Relaxed structures: Fm-3m Cu(110) on C2/m NbSb2(20-1)

9 cells of Cu(110) on 3 of NbSb2(20-1), with [1-10] along [112]; the film is strained by +0.2% and −1.3% in the plane and +0.7% along its normal. The learned potential PET-MAD placed the film on the substrate, for up to three pairs of terminations. DFT then relaxed up to 6 Å on each side of the interface, with the rest of the substrate held and the rest of the film rigid, and the same atoms of each slab alone.

The interface (Cu90Nb18Sb36), relaxed in r2SCAN+rVV10:
144
Lattice="1.8289 7.3045 0 -10.9735 0 0 0 0 40.32" pbc="T T F"
Sb -7.321 6.521 7.128
Sb -3.663 6.521 7.128
Sb -0.005 6.521 7.128
Sb -7.32 2.414 7.378
Sb -3.662 2.414 7.378
Sb -0.005 2.414 7.378
Nb -9.152 4.524 8.198
Nb -5.494 4.524 8.198
Nb -1.836 4.524 8.198
Nb -7.32 0.125 9.295
Nb -3.662 0.125 9.295
Nb -0.005 0.125 9.295
Sb -9.151 2.211 9.842
Sb -5.493 2.211 9.842
Sb -1.835 2.211 9.842
Sb -7.32 5.359 10.227
Sb -3.662 5.359 10.227
Sb -0.004 5.359 10.227
Sb -9.145 7.257 12.203
Sb -5.487 7.257 12.203
Sb -1.829 7.257 12.203
Sb -9.145 3.098 12.523
Sb -5.487 3.098 12.523
Sb -1.829 3.098 12.523
Nb -7.316 5.181 13.158
Nb -3.658 5.181 13.158
Nb 0 5.181 13.158
Nb -9.145 0.809 14.311
Nb -5.487 0.809 14.311
Nb -1.829 0.809 14.311
Sb -7.316 2.892 14.946
Sb -3.658 2.892 14.946
Sb 0 2.892 14.946
Sb -9.145 6.038 15.266
Sb -5.487 6.038 15.266
Sb -1.829 6.038 15.266
Sb -9.139 0.616 17.242
Sb -5.508 0.604 17.243
Sb -1.833 0.623 17.237
Sb -7.294 3.761 17.641
Sb -3.648 3.754 17.64
Sb 0.025 3.788 17.627
Nb -5.504 5.826 18.235
Nb -1.836 5.837 18.228
Nb -9.138 5.861 18.234
Nb -7.325 1.465 19.333
Nb -3.691 1.452 19.305
Nb 0.013 1.505 19.301
Sb -5.434 3.497 20.237
Sb -1.778 3.479 20.185
Sb -9.068 3.559 20.152
Sb -3.761 6.747 20.258
Sb -7.401 6.825 20.301
Sb -0.057 6.859 20.252
Cu -0.128 1.018 22.013
Cu -3.559 2.143 21.977
Cu -7.15 2.789 21.998
Cu -7.542 0.389 22.053
Cu 0.313 3.445 22.062
Cu -2.971 4.582 22.115
Cu -6.396 5.207 22.076
Cu -2.174 7.021 22.13
Cu 1.131 5.841 22.168
Cu -2.092 0.355 23.328
Cu -5.586 1.221 23.279
Cu -9.079 1.937 23.283
Cu -1.58 2.785 23.315
Cu -5.017 3.631 23.278
Cu -8.466 4.341 23.339
Cu -0.927 5.217 23.348
Cu -4.347 6.088 23.319
Cu -7.805 6.795 23.278
Cu -0.094 1.155 24.53
Cu -3.579 1.968 24.519
Cu -7.026 2.771 24.544
Cu -7.625 0.352 24.552
Cu 0.482 3.585 24.567
Cu -2.979 4.405 24.584
Cu -6.406 5.212 24.569
Cu 1.131 6.022 24.602
Cu -2.335 6.847 24.585
Cu -2.137 0.35 25.833
Cu -5.598 1.154 25.817
Cu -9.055 1.966 25.821
Cu -1.541 2.768 25.83
Cu -4.991 3.579 25.824
Cu -8.432 4.395 25.844
Cu -0.927 5.21 25.849
Cu -4.387 6.028 25.84
Cu -7.824 6.844 25.827
Cu -7.63 0.348 27.087
Cu -0.108 1.154 27.085
Cu -3.57 1.96 27.081
Cu -7.019 2.769 27.083
Cu 0.501 3.586 27.088
Cu -2.958 4.397 27.095
Cu -6.41 5.209 27.093
Cu 1.11 6.021 27.098
Cu -2.349 6.836 27.093
Cu -2.143 0.34 28.363
Cu -5.598 1.151 28.363
Cu -9.053 1.963 28.363
Cu -1.534 2.775 28.363
Cu -4.988 3.586 28.363
Cu -8.443 4.398 28.363
Cu -0.924 5.209 28.363
Cu -4.379 6.021 28.363
Cu -7.833 6.833 28.363
Cu -7.63 0.34 29.607
Cu -0.112 1.151 29.607
Cu -3.566 1.963 29.607
Cu -7.021 2.774 29.607
Cu 0.498 3.586 29.607
Cu -2.957 4.398 29.607
Cu -6.411 5.209 29.607
Cu 1.108 6.021 29.607
Cu -2.347 6.832 29.607
Cu -2.142 0.343 30.852
Cu -5.597 1.155 30.852
Cu -9.051 1.966 30.852
Cu -1.532 2.778 30.852
Cu -4.987 3.59 30.852
Cu -8.442 4.401 30.852
Cu -0.923 5.213 30.852
Cu -4.377 6.025 30.852
Cu -7.832 6.836 30.852
Cu -7.631 0.339 32.147
Cu -0.112 1.151 32.147
Cu -3.567 1.963 32.147
Cu -7.021 2.774 32.147
Cu 0.497 3.586 32.147
Cu -2.957 4.397 32.147
Cu -6.412 5.209 32.147
Cu 1.107 6.021 32.147
Cu -2.348 6.832 32.147
Cu -2.145 0.338 33.295
Cu -5.6 1.149 33.295
Cu -9.055 1.961 33.295
Cu -1.536 2.773 33.295
Cu -4.99 3.584 33.295
Cu -8.445 4.396 33.295
Cu -0.926 5.208 33.295
Cu -4.381 6.019 33.295
Cu -7.835 6.831 33.295

The strained slab of Fm-3m Cu(110) alone (Cu90), relaxed in r2SCAN+rVV10:
90
Lattice="1.8289 7.3045 0 -10.9735 0 0 0 0 25.6" pbc="T T F"
Cu -7.629 0.327 7.18
Cu -0.111 1.139 7.18
Cu -3.567 1.95 7.18
Cu -7.019 2.762 7.18
Cu 0.498 3.574 7.18
Cu -2.957 4.386 7.18
Cu -6.41 5.197 7.18
Cu 1.108 6.009 7.18
Cu -2.348 6.82 7.18
Cu -2.143 0.328 8.32
Cu -5.598 1.14 8.322
Cu -9.052 1.951 8.32
Cu -1.534 2.763 8.321
Cu -4.988 3.575 8.322
Cu -8.443 4.386 8.32
Cu -0.924 5.198 8.32
Cu -4.379 6.009 8.322
Cu -7.833 6.821 8.32
Cu -7.63 0.33 9.631
Cu -0.111 1.141 9.63
Cu -3.565 1.953 9.631
Cu -7.02 2.765 9.631
Cu 0.499 3.575 9.63
Cu -2.955 4.388 9.631
Cu -6.41 5.199 9.631
Cu 1.109 6.01 9.63
Cu -2.345 6.822 9.631
Cu -2.142 0.33 10.887
Cu -5.597 1.141 10.887
Cu -9.052 1.953 10.887
Cu -1.533 2.764 10.887
Cu -4.987 3.576 10.887
Cu -8.442 4.388 10.886
Cu -0.923 5.199 10.887
Cu -4.378 6.011 10.887
Cu -7.832 6.823 10.887
Cu -7.629 0.33 12.156
Cu -0.11 1.141 12.156
Cu -3.565 1.952 12.156
Cu -7.02 2.764 12.156
Cu 0.499 3.576 12.156
Cu -2.955 4.388 12.156
Cu -6.41 5.199 12.156
Cu 1.109 6.011 12.156
Cu -2.346 6.822 12.156
Cu -2.142 0.329 13.428
Cu -5.597 1.141 13.428
Cu -9.052 1.953 13.428
Cu -1.533 2.764 13.428
Cu -4.987 3.576 13.428
Cu -8.442 4.388 13.428
Cu -0.923 5.199 13.428
Cu -4.378 6.011 13.428
Cu -7.832 6.822 13.428
Cu -7.63 0.329 14.672
Cu -0.111 1.141 14.672
Cu -3.565 1.953 14.672
Cu -7.02 2.764 14.672
Cu 0.499 3.576 14.672
Cu -2.956 4.387 14.672
Cu -6.41 5.199 14.672
Cu 1.109 6.011 14.672
Cu -2.346 6.822 14.672
Cu -2.141 0.333 15.917
Cu -5.596 1.145 15.917
Cu -9.05 1.956 15.917
Cu -1.532 2.768 15.917
Cu -4.986 3.579 15.917
Cu -8.441 4.391 15.917
Cu -0.922 5.203 15.917
Cu -4.377 6.014 15.917
Cu -7.831 6.826 15.917
Cu -7.63 0.329 17.212
Cu -0.111 1.141 17.212
Cu -3.566 1.952 17.212
Cu -7.021 2.764 17.212
Cu 0.498 3.576 17.212
Cu -2.956 4.387 17.212
Cu -6.411 5.199 17.212
Cu 1.108 6.011 17.212
Cu -2.347 6.822 17.212
Cu -2.145 0.328 18.36
Cu -5.599 1.139 18.36
Cu -9.054 1.951 18.36
Cu -1.535 2.763 18.36
Cu -4.99 3.574 18.36
Cu -8.444 4.386 18.36
Cu -0.925 5.197 18.36
Cu -4.38 6.009 18.36
Cu -7.835 6.821 18.36
